Relaxed structures from a DFT study of interstitial F at the 1/2⟨111⟩ screw dislocation in Mo (Im-3m)

They can include metastable forms and reference structures, such as a clean host or a free molecule. Learned potentials proposed many of the starting structures, and made any amorphous part.

The defect in the dipole's cell (FMo693), relaxed in PBEsol with the first 486 atoms held:
694
Lattice="26.8772 -24.396 1.3538 26.8772 24.396 -1.3538 0 0 8.1315" pbc="T T T"
Mo 27.551 21.079 -1.038
Mo 37.763 12.198 -0.619
Mo 18.612 9.994 -0.378
Mo 33.944 9.976 -0.445
Mo 33.944 14.419 -0.445
Mo 18.619 5.584 -0.28
Mo 22.465 7.778 -0.258
Mo 30.125 7.75 -0.296
Mo 26.304 9.98 -0.275
Mo 22.466 12.197 -0.3
Mo 30.128 12.197 -0.337
Mo 26.304 14.414 -0.275
Mo 22.464 16.616 -0.258
Mo 30.125 16.645 -0.294
Mo 26.291 5.543 -0.197
Mo 26.291 18.851 -0.195
Mo 30.104 21.093 -0.162
Mo 18.591 1.157 -0.052
Mo 9.552 3.385 -0.087
Mo 22.445 3.35 -0.132
Mo 26.25 1.105 -0.048
Mo 26.25 23.29 -0.046
Mo 9.573 7.785 0.066
Mo 18.54 -3.298 0.217
Mo 14.756 -1.093 0.219
Mo 13.46 5.582 0.335
Mo 13.452 9.99 0.295
Mo 36.489 9.981 0.348
Mo 36.489 14.414 0.348
Mo 4.481 -1.073 0.375
Mo 50.574 -1.123 0.409
Mo 14.707 -5.544 0.492
Mo 8.275 1.167 0.533
Mo 17.328 7.789 0.514
Mo 32.672 7.75 0.537
Mo 17.321 12.197 0.467
Mo 32.672 12.197 0.495
Mo 32.671 16.646 0.538
Mo 4.43 3.369 0.609
Mo 21.183 9.991 0.593
Mo 28.854 9.975 0.601
Mo 25.027 12.197 0.622
Mo 21.183 14.403 0.593
Mo 28.854 14.42 0.602
Mo 10.887 -7.77 0.749
Mo 13.476 1.164 0.683
Mo 17.332 3.379 0.684
Mo 28.844 5.531 0.683
Mo 21.181 5.573 0.682
Mo 25.023 7.767 0.661
Mo 25.022 16.627 0.661
Mo 28.843 18.864 0.685
Mo 10.882 -3.336 0.824
Mo 24.998 3.333 0.777
Mo 8.274 5.585 0.841
Mo 24.997 21.062 0.779
Mo 24.946 -1.106 0.948
Mo 21.143 1.14 0.86
Mo 7.066 -5.528 0.996
Mo 17.288 -1.068 1.019
Mo 24.905 -18.852 1.096
Mo 24.905 -5.544 1.097
Mo 21.092 -3.304 1.065
Mo 12.16 3.405 1.129
Mo 12.16 7.783 1.13
Mo 39.037 9.986 1.128
Mo 32.578 -18.811 1.182
Mo 21.071 -16.646 1.194
Mo 28.732 -16.617 1.158
Mo 24.893 -14.415 1.175
Mo 21.069 -12.198 1.237
Mo 28.731 -12.198 1.2
Mo 24.893 -9.98 1.175
Mo 21.071 -7.75 1.196
Mo 28.732 -7.779 1.159
Mo 7.031 -1.067 1.238
Mo 17.253 -14.42 1.345
Mo 32.585 -14.402 1.279
Mo 17.252 -9.977 1.346
Mo 17.254 -5.528 1.26
Mo 16.033 9.992 1.327
Mo 35.216 12.198 1.302
Mo 35.217 16.638 1.335
Mo 13.438 -3.337 1.432
Mo 3.176 1.141 1.397
Mo 16.046 5.584 1.418
Mo 31.4 9.973 1.448
Mo 31.4 14.422 1.449
Mo 13.434 -12.198 1.52
Mo 13.433 -7.771 1.506
Mo 19.9 7.787 1.502
Mo 23.747 9.985 1.53
Mo 19.897 12.197 1.456
Mo 27.58 12.197 1.513
Mo 23.747 14.409 1.53
Mo 31.394 18.871 1.538
Mo 10.846 1.166 1.581
Mo 6.988 3.379 1.576
Mo 19.891 3.368 1.649
Mo 23.737 5.558 1.61
Mo 27.576 7.757 1.552
Mo 27.576 16.637 1.553
Mo 23.736 18.836 1.611
Mo 16.045 1.166 1.726
Mo 27.551 3.316 1.671
Mo 27.551 21.079 1.672
Mo 27.5 -23.273 1.845
Mo 9.613 -5.544 1.763
Mo 27.5 -1.123 1.845
Mo 23.697 1.122 1.766
Mo 23.645 -21.079 1.938
Mo 23.645 -3.317 1.94
Mo 19.838 -1.074 1.882
Mo 10.861 5.582 1.923
Mo 41.585 9.981 1.909
Mo 27.46 -18.837 2
Mo 27.46 -5.559 2.001
Mo 5.78 -3.297 2.04
Mo 9.564 -1.092 2.039
Mo 23.621 -16.638 2.058
Mo 31.297 -16.608 2.109
Mo 27.449 -14.409 2.081
Mo 23.616 -12.198 2.098
Mo 27.449 -9.986 2.081
Mo 23.62 -7.758 2.059
Mo 19.802 -5.525 2.075
Mo 15.989 -3.308 2.129
Mo 37.763 12.198 2.091
Mo 19.796 -14.423 2.162
Mo 31.3 -12.198 2.155
Mo 19.796 -9.974 2.163
Mo 1.927 -1.089 2.201
Mo 14.747 7.785 2.193
Mo 35.164 -14.403 2.285
Mo 15.981 -12.198 2.309
Mo 15.98 -7.759 2.277
Mo 51.823 1.105 2.303
Mo 5.729 1.157 2.31
Mo 14.768 3.384 2.347
Mo 18.612 9.994 2.332
Mo 33.944 9.976 2.265
Mo 33.944 14.419 2.266
Mo 18.619 5.584 2.431
Mo 30.125 7.75 2.415
Mo 26.304 9.98 2.436
Mo 22.466 12.197 2.411
Mo 30.128 12.197 2.373
Mo 26.304 14.414 2.436
Mo 30.125 16.645 2.417
Mo 12.16 -9.986 2.483
Mo 12.16 -5.555 2.483
Mo 12.159 -1.109 2.486
Mo 26.291 5.543 2.514
Mo 22.465 7.778 2.452
Mo 22.464 16.616 2.452
Mo 26.291 18.851 2.515
Mo 30.104 21.093 2.549
Mo 9.552 3.385 2.624
Mo 22.445 3.35 2.579
Mo 26.25 1.105 2.663
Mo 18.591 1.157 2.659
Mo 26.25 23.29 2.665
Mo 26.199 -21.062 2.832
Mo 8.331 -3.307 2.838
Mo 26.198 -3.333 2.834
Mo 22.392 -1.089 2.766
Mo 9.573 7.785 2.777
Mo 22.353 -18.865 2.926
Mo 30.016 -18.822 2.929
Mo 26.174 -16.628 2.949
Mo 26.174 -7.768 2.95
Mo 22.352 -5.531 2.928
Mo 18.54 -3.298 2.928
Mo 14.756 -1.093 2.93
Mo 22.342 -14.42 3.009
Mo 30.013 -14.404 3.018
Mo 26.17 -12.198 2.989
Mo 22.342 -9.975 3.01
Mo 30.013 -9.992 3.018
Mo 13.46 5.582 3.046
Mo 13.452 9.99 3.005
Mo 18.525 -16.647 3.072
Mo 33.869 -16.606 3.099
Mo 18.525 -12.198 3.116
Mo 33.875 -12.198 3.144
Mo 18.525 -7.75 3.074
Mo 4.481 -1.073 3.086
Mo 50.574 -1.123 3.12
Mo 36.489 9.981 3.058
Mo 36.489 14.414 3.059
Mo 14.707 -5.544 3.203
Mo 8.275 1.167 3.243
Mo 17.328 7.789 3.224
Mo 32.672 7.75 3.247
Mo 17.321 12.197 3.178
Mo 32.672 12.197 3.205
Mo 32.671 16.646 3.249
Mo 37.745 -14.406 3.317
Mo 14.708 -9.982 3.263
Mo 4.43 3.369 3.32
Mo 21.183 9.991 3.303
Mo 28.854 9.975 3.312
Mo 25.027 12.197 3.332
Mo 21.183 14.403 3.303
Mo 28.854 14.42 3.313
Mo 13.476 1.164 3.394
Mo 17.332 3.379 3.394
Mo 28.844 5.531 3.393
Mo 21.181 5.573 3.393
Mo 25.023 7.767 3.371
Mo 25.022 16.627 3.372
Mo 28.844 18.864 3.396
Mo 10.887 -7.77 3.459
Mo 10.882 -3.336 3.535
Mo 24.998 3.333 3.488
Mo 24.997 21.062 3.489
Mo 21.143 1.14 3.571
Mo 8.274 5.585 3.552
Mo 28.753 -21.045 3.743
Mo 7.066 -5.528 3.707
Mo 17.288 -1.068 3.73
Mo 24.946 -1.106 3.658
Mo 24.905 -18.852 3.806
Mo 24.905 -5.544 3.808
Mo 21.092 -3.304 3.775
Mo 12.16 3.405 3.839
Mo 12.16 7.783 3.84
Mo 39.037 9.986 3.839
Mo 32.578 -18.811 3.893
Mo 21.071 -16.646 3.905
Mo 28.732 -16.617 3.869
Mo 24.893 -14.415 3.885
Mo 21.069 -12.198 3.948
Mo 28.731 -12.198 3.911
Mo 24.893 -9.98 3.886
Mo 21.071 -7.75 3.906
Mo 28.732 -7.779 3.869
Mo 7.031 -1.067 3.949
Mo 32.585 -14.402 3.989
Mo 17.254 -5.528 3.97
Mo 16.033 9.992 4.037
Mo 35.216 12.198 4.013
Mo 35.217 16.638 4.045
Mo 17.253 -14.42 4.055
Mo 17.253 -9.977 4.056
Mo 13.438 -3.337 4.143
Mo 3.176 1.141 4.108
Mo 16.046 5.584 4.129
Mo 13.434 -12.198 4.23
Mo 13.433 -7.771 4.217
Mo 19.9 7.787 4.213
Mo 23.747 9.985 4.24
Mo 31.4 9.973 4.158
Mo 19.897 12.197 4.166
Mo 27.58 12.197 4.223
Mo 23.747 14.409 4.24
Mo 31.4 14.422 4.159
Mo 31.394 18.871 4.248
Mo 10.846 1.166 4.292
Mo 6.988 3.379 4.286
Mo 23.737 5.558 4.321
Mo 27.576 7.757 4.262
Mo 27.576 16.637 4.264
Mo 23.736 18.836 4.321
Mo 16.045 1.166 4.437
Mo 27.551 3.316 4.381
Mo 19.891 3.368 4.359
Mo 27.551 21.079 4.383
Mo 9.613 -5.544 4.473
Mo 23.697 1.122 4.476
Mo 27.5 -23.273 4.556
Mo 23.645 -21.079 4.649
Mo 19.838 -1.074 4.593
Mo 27.5 -1.123 4.556
Mo 10.861 5.582 4.634
Mo 41.585 9.981 4.619
Mo 27.46 -18.837 4.71
Mo 27.46 -5.559 4.711
Mo 23.645 -3.317 4.651
Mo 9.564 -1.092 4.749
Mo 23.621 -16.638 4.768
Mo 31.297 -16.608 4.82
Mo 27.449 -14.409 4.792
Mo 23.616 -12.198 4.809
Mo 27.449 -9.986 4.792
Mo 23.62 -7.758 4.77
Mo 19.802 -5.525 4.785
Mo 5.78 -3.298 4.751
Mo 15.989 -3.308 4.839
Mo 37.763 12.198 4.802
Mo 19.796 -14.423 4.873
Mo 31.3 -12.198 4.865
Mo 19.796 -9.974 4.874
Mo 1.927 -1.089 4.911
Mo 14.747 7.785 4.903
Mo 35.164 -14.403 4.996
Mo 15.981 -12.198 5.019
Mo 15.98 -7.759 4.987
Mo 51.823 1.105 5.013
Mo 5.729 1.157 5.021
Mo 18.612 9.994 5.043
Mo 33.944 9.976 4.976
Mo 33.944 14.419 4.976
Mo 14.768 3.384 5.058
Mo 18.619 5.584 5.141
Mo 30.125 7.75 5.125
Mo 26.304 9.98 5.146
Mo 22.466 12.197 5.121
Mo 30.128 12.197 5.084
Mo 26.304 14.414 5.146
Mo 30.125 16.645 5.127
Mo 12.16 -9.986 5.193
Mo 12.16 -5.555 5.193
Mo 12.159 -1.109 5.196
Mo 26.291 5.543 5.224
Mo 22.465 7.778 5.163
Mo 22.464 16.616 5.163
Mo 26.291 18.851 5.226
Mo 9.552 3.385 5.334
Mo 22.445 3.35 5.289
Mo 30.104 21.093 5.259
Mo 26.25 1.105 5.373
Mo 18.591 1.157 5.369
Mo 26.25 23.29 5.375
Mo 26.199 -21.062 5.543
Mo 8.331 -3.307 5.549
Mo 26.198 -3.333 5.544
Mo 22.392 -1.089 5.476
Mo 9.573 7.785 5.487
Mo 22.353 -18.865 5.636
Mo 30.016 -18.822 5.64
Mo 22.352 -5.531 5.639
Mo 18.54 -3.298 5.638
Mo 14.756 -1.093 5.64
Mo 26.174 -16.628 5.66
Mo 22.342 -14.42 5.719
Mo 30.013 -14.404 5.729
Mo 26.17 -12.198 5.7
Mo 22.342 -9.975 5.72
Mo 30.013 -9.992 5.729
Mo 26.174 -7.768 5.661
Mo 13.452 9.99 5.716
Mo 18.525 -16.647 5.783
Mo 33.869 -16.606 5.809
Mo 18.525 -12.198 5.827
Mo 18.525 -7.75 5.785
Mo 4.481 -1.073 5.796
Mo 50.574 -1.123 5.83
Mo 13.46 5.582 5.756
Mo 36.489 9.981 5.769
Mo 36.489 14.414 5.769
Mo 33.875 -12.198 5.854
Mo 14.707 -5.544 5.913
Mo 17.328 7.789 5.935
Mo 17.321 12.197 5.888
Mo 32.672 12.197 5.916
Mo 37.745 -14.406 6.027
Mo 14.708 -9.982 5.973
Mo 8.275 1.167 5.954
Mo 4.43 3.369 6.03
Mo 32.672 7.75 5.958
Mo 21.183 9.991 6.014
Mo 28.854 9.975 6.022
Mo 25.027 12.197 6.043
Mo 21.183 14.403 6.014
Mo 28.854 14.42 6.024
Mo 32.671 16.646 5.96
Mo 13.476 1.164 6.105
Mo 17.332 3.379 6.105
Mo 28.844 5.531 6.104
Mo 21.181 5.573 6.103
Mo 25.023 7.767 6.082
Mo 25.022 16.627 6.083
Mo 28.844 18.864 6.107
Mo 10.887 -7.77 6.17
Mo 10.882 -3.336 6.245
Mo 24.998 3.333 6.198
Mo 24.997 21.062 6.2
Mo 21.143 1.14 6.281
Mo 8.274 5.585 6.262
Mo 7.066 -5.528 6.417
Mo 17.288 -1.068 6.44
Mo 24.946 -1.106 6.369
Mo 28.753 -21.045 6.454
Mo 24.905 -18.852 6.517
Mo 24.905 -5.544 6.518
Mo 21.092 -3.304 6.486
Mo 39.037 9.986 6.549
Mo 32.578 -18.811 6.603
Mo 21.071 -16.646 6.615
Mo 28.732 -16.617 6.579
Mo 24.893 -14.415 6.596
Mo 28.731 -12.198 6.621
Mo 24.893 -9.98 6.596
Mo 21.071 -7.75 6.617
Mo 28.732 -7.779 6.58
Mo 12.16 3.405 6.55
Mo 12.16 7.783 6.551
Mo 32.585 -14.402 6.7
Mo 21.069 -12.198 6.658
Mo 17.254 -5.528 6.681
Mo 7.031 -1.067 6.659
Mo 16.033 9.992 6.748
Mo 35.216 12.198 6.724
Mo 17.253 -14.42 6.766
Mo 17.253 -9.977 6.767
Mo 3.176 1.141 6.819
Mo 16.046 5.584 6.839
Mo 35.217 16.638 6.756
Mo 13.434 -12.198 6.941
Mo 13.433 -7.771 6.927
Mo 13.438 -3.337 6.854
Mo 19.9 7.787 6.924
Mo 31.4 9.973 6.869
Mo 19.897 12.197 6.877
Mo 27.58 12.197 6.934
Mo 31.4 14.422 6.87
Mo 10.846 1.166 7.003
Mo 6.988 3.379 6.997
Mo 23.737 5.558 7.032
Mo 27.576 7.757 6.973
Mo 23.747 9.985 6.951
Mo 23.747 14.409 6.951
Mo 27.576 16.637 6.974
Mo 23.736 18.836 7.032
Mo 31.394 18.871 6.959
Mo 16.045 1.166 7.148
Mo 27.551 3.316 7.092
Mo 19.891 3.368 7.07
Mo 9.613 -5.544 7.184
Mo 23.697 1.122 7.187
Mo 27.5 -23.273 7.266
Mo 19.838 -1.074 7.304
Mo 27.5 -1.123 7.266
Mo 10.861 5.582 7.345
Mo 41.585 9.981 7.329
Mo 23.645 -21.079 7.359
Mo 27.46 -18.837 7.421
Mo 27.46 -5.559 7.421
Mo 23.645 -3.317 7.361
Mo 23.621 -16.638 7.479
Mo 31.297 -16.608 7.53
Mo 27.449 -14.409 7.502
Mo 23.616 -12.198 7.519
Mo 27.449 -9.986 7.502
Mo 23.62 -7.758 7.48
Mo 19.802 -5.525 7.496
Mo 5.78 -3.297 7.462
Mo 15.989 -3.308 7.55
Mo 9.564 -1.092 7.46
Mo 19.796 -14.423 7.583
Mo 31.3 -12.198 7.575
Mo 19.796 -9.974 7.584
Mo 1.927 -1.089 7.622
Mo 14.747 7.785 7.614
Mo 35.164 -14.403 7.705
Mo 15.981 -12.198 7.729
Mo 15.98 -7.759 7.698
Mo 51.823 1.105 7.724
Mo 5.729 1.157 7.732
Mo 14.768 3.384 7.769
Mo 12.16 -9.986 7.904
Mo 12.16 -5.555 7.904
Mo 12.159 -1.109 7.907
Mo 22.392 -1.089 8.187
Mo 26.199 -21.062 8.253
Mo 22.353 -18.865 8.346
Mo 22.352 -5.531 8.349
Mo 8.33 -3.307 8.26
Mo 26.198 -3.333 8.254
Mo 30.016 -18.822 8.35
Mo 26.174 -16.628 8.37
Mo 22.342 -14.42 8.429
Mo 30.013 -14.404 8.439
Mo 26.17 -12.198 8.41
Mo 22.342 -9.975 8.43
Mo 30.013 -9.992 8.439
Mo 26.174 -7.768 8.371
Mo 18.525 -16.647 8.493
Mo 33.869 -16.606 8.519
Mo 18.525 -12.198 8.537
Mo 18.525 -7.75 8.495
Mo 33.875 -12.198 8.564
Mo 37.745 -14.406 8.737
Mo 14.708 -9.982 8.684
Mo 28.753 -21.045 9.164
Mo 14.742 12.194 -0.548
Mo 18.614 14.399 -0.373
Mo 30.102 3.306 -0.172
Mo 44.134 5.531 -0.086
Mo 40.313 3.341 0.09
Mo 40.31 7.772 0.153
Mo 46.77 -3.37 0.311
Mo 42.929 -1.166 0.433
Mo 36.488 5.551 0.4
Mo 46.719 1.076 0.543
Mo 37.743 -9.998 0.602
Mo 37.726 -5.605 0.557
Mo 36.424 1.129 0.638
Mo 32.648 3.306 0.667
Mo 46.683 5.527 0.724
Mo 21.182 18.82 0.69
Mo 41.629 -7.794 0.843
Mo 28.803 1.09 0.839
Mo 42.873 3.32 0.79
Mo 32.601 -1.155 0.922
Mo 42.858 7.76 0.926
Mo 41.67 -3.395 1.047
Mo 28.751 -3.35 1.027
Mo 45.5 -5.588 1.09
F 39.036 -1.915 1.128
Mo 39.037 1.148 1.127
Mo 39.036 5.56 1.128
Mo 32.574 -5.587 1.163
Mo 36.404 -3.396 1.205
Mo 49.322 -3.351 1.227
Mo 32.583 -9.996 1.273
Mo 45.473 -1.156 1.332
Mo 35.216 7.76 1.331
Mo 16.036 14.396 1.332
Mo 36.454 -12.202 1.448
Mo 36.445 -7.794 1.409
Mo 49.271 1.089 1.416
Mo 35.2 3.32 1.466
Mo 31.391 5.528 1.53
Mo 19.904 16.605 1.509
Mo 41.65 1.128 1.615
Mo 45.425 3.306 1.588
Mo 40.33 -9.998 1.65
Mo 40.347 -5.605 1.694
Mo 31.355 1.077 1.711
Mo 35.147 -1.165 1.82
Mo 44.211 -7.796 1.877
Mo 31.303 -3.369 1.943
Mo 41.586 5.55 1.856
Mo 31.293 -7.79 2.101
Mo 44.219 -3.384 2.072
Mo 37.764 7.773 2.103
Mo 35.14 -5.594 2.169
Mo 48.025 -1.14 2.226
Mo 37.761 3.342 2.166
Mo 14.742 12.195 2.163
Mo 35.16 -9.998 2.276
Mo 33.94 5.531 2.341
Mo 18.614 14.398 2.337
Mo 40.538 -1.001 2.383
Mo 44.181 1.08 2.409
Mo 47.972 3.305 2.426
Mo 39.037 -12.202 2.482
Mo 39.037 -7.796 2.483
Mo 30.103 3.306 2.538
Mo 39.105 -3.521 2.594
Mo 33.907 1.075 2.558
Mo 44.136 5.534 2.625
Mo 30.052 -1.139 2.738
Mo 42.931 -5.598 2.798
Mo 37.692 -1.139 2.816
Mo 40.322 3.348 2.808
Mo 30.013 -5.575 2.92
Mo 33.86 -3.38 2.896
Mo 40.311 7.772 2.864
Mo 46.771 -3.369 3.021
Mo 33.862 -7.795 3.085
Mo 36.488 5.551 3.109
Mo 42.96 -1.151 3.157
Mo 37.743 -9.998 3.312
Mo 37.732 -5.603 3.269
Mo 36.448 1.087 3.349
Mo 46.723 1.078 3.255
Mo 32.652 3.303 3.377
Mo 46.683 5.527 3.435
Mo 21.183 18.82 3.4
Mo 28.803 1.089 3.549
Mo 42.873 3.32 3.504
Mo 41.631 -7.796 3.552
Mo 32.602 -1.155 3.628
Mo 42.858 7.76 3.636
Mo 28.751 -3.35 3.737
Mo 45.501 -5.589 3.801
Mo 41.676 -3.398 3.764
Mo 39.039 1.145 3.839
Mo 39.036 5.561 3.839
Mo 32.57 -5.589 3.872
Mo 36.418 -3.393 3.912
Mo 49.322 -3.351 3.938
Mo 32.582 -9.997 3.983
Mo 45.485 -1.155 4.049
Mo 35.215 7.761 4.041
Mo 16.036 14.399 4.042
Mo 36.439 -7.802 4.118
Mo 49.271 1.089 4.127
Mo 36.454 -12.201 4.158
Mo 35.203 3.317 4.17
Mo 31.392 5.528 4.24
Mo 19.903 16.605 4.219
Mo 41.64 1.117 4.336
Mo 45.422 3.304 4.3
Mo 40.33 -9.998 4.361
Mo 40.355 -5.619 4.423
Mo 31.355 1.079 4.419
Mo 35.141 -1.157 4.531
Mo 44.213 -7.797 4.588
Mo 41.585 5.55 4.569
Mo 31.302 -3.371 4.652
Mo 31.293 -7.789 4.812
Mo 44.219 -3.385 4.785
Mo 37.764 7.773 4.814
Mo 35.138 -5.597 4.875
Mo 48.022 -1.14 4.939
Mo 37.753 3.347 4.871
Mo 14.742 12.195 4.873
Mo 35.16 -9.997 4.989
Mo 40.383 -1.124 4.961
Mo 18.614 14.399 5.048
Mo 44.173 1.076 5.12
Mo 47.972 3.305 5.137
Mo 33.939 5.532 5.052
Mo 39.037 -12.202 5.193
Mo 39.037 -7.797 5.192
Mo 39.036 -3.432 5.19
Mo 30.102 3.306 5.249
Mo 33.901 1.076 5.266
Mo 44.135 5.532 5.335
Mo 30.052 -1.139 5.447
Mo 37.69 -1.122 5.424
Mo 42.935 -5.597 5.508
Mo 40.32 3.346 5.516
Mo 30.013 -5.575 5.631
Mo 33.854 -3.384 5.599
Mo 40.311 7.772 5.574
Mo 46.771 -3.372 5.733
Mo 33.86 -7.796 5.796
Mo 36.488 5.551 5.819
Mo 42.934 -1.158 5.854
Mo 37.744 -9.998 6.024
Mo 37.718 -5.618 5.96
Mo 36.435 1.119 6.049
Mo 46.719 1.078 5.967
Mo 32.652 3.305 6.086
Mo 46.683 5.527 6.146
Mo 21.183 18.82 6.111
Mo 42.87 3.317 6.216
Mo 41.635 -7.803 6.265
Mo 32.589 -1.154 6.337
Mo 28.803 1.09 6.259
Mo 42.859 7.76 6.348
Mo 28.751 -3.35 6.447
Mo 45.503 -5.59 6.512
Mo 41.655 -3.394 6.471
Mo 39.036 1.145 6.547
Mo 39.037 5.561 6.549
Mo 32.571 -5.588 6.584
Mo 36.397 -3.397 6.619
Mo 49.322 -3.35 6.649
Mo 32.582 -9.997 6.694
Mo 36.442 -7.795 6.831
Mo 45.472 -1.156 6.757
Mo 49.271 1.089 6.837
Mo 35.216 7.76 6.752
Mo 16.037 14.398 6.755
Mo 36.454 -12.201 6.869
Mo 35.201 3.32 6.883
Mo 19.904 16.605 6.93
Mo 41.626 1.087 7.036
Mo 45.421 3.302 7.009
Mo 31.391 5.528 6.951
Mo 40.331 -9.998 7.072
Mo 40.341 -5.603 7.115
Mo 31.351 1.079 7.131
Mo 35.114 -1.149 7.227
Mo 44.211 -7.796 7.298
Mo 41.585 5.55 7.278
Mo 31.303 -3.368 7.364
Mo 31.292 -7.79 7.523
Mo 44.214 -3.38 7.488
Mo 37.764 7.773 7.524
Mo 35.142 -5.597 7.585
Mo 40.384 -1.139 7.569
Mo 48.023 -1.14 7.648
Mo 37.752 3.349 7.579
Mo 35.16 -9.999 7.699
Mo 38.967 -3.519 7.786
Mo 44.167 1.074 7.827
Mo 47.971 3.305 7.848
Mo 33.938 5.534 7.762
Mo 39.037 -12.201 7.904
Mo 39.037 -7.797 7.9
Mo 37.538 -1 8.004
Mo 33.892 1.081 7.977
Mo 42.933 -5.595 8.214
Mo 30.05 -1.139 8.16
Mo 30.014 -5.575 8.342
Mo 33.855 -3.383 8.312
Mo 33.862 -7.795 8.507
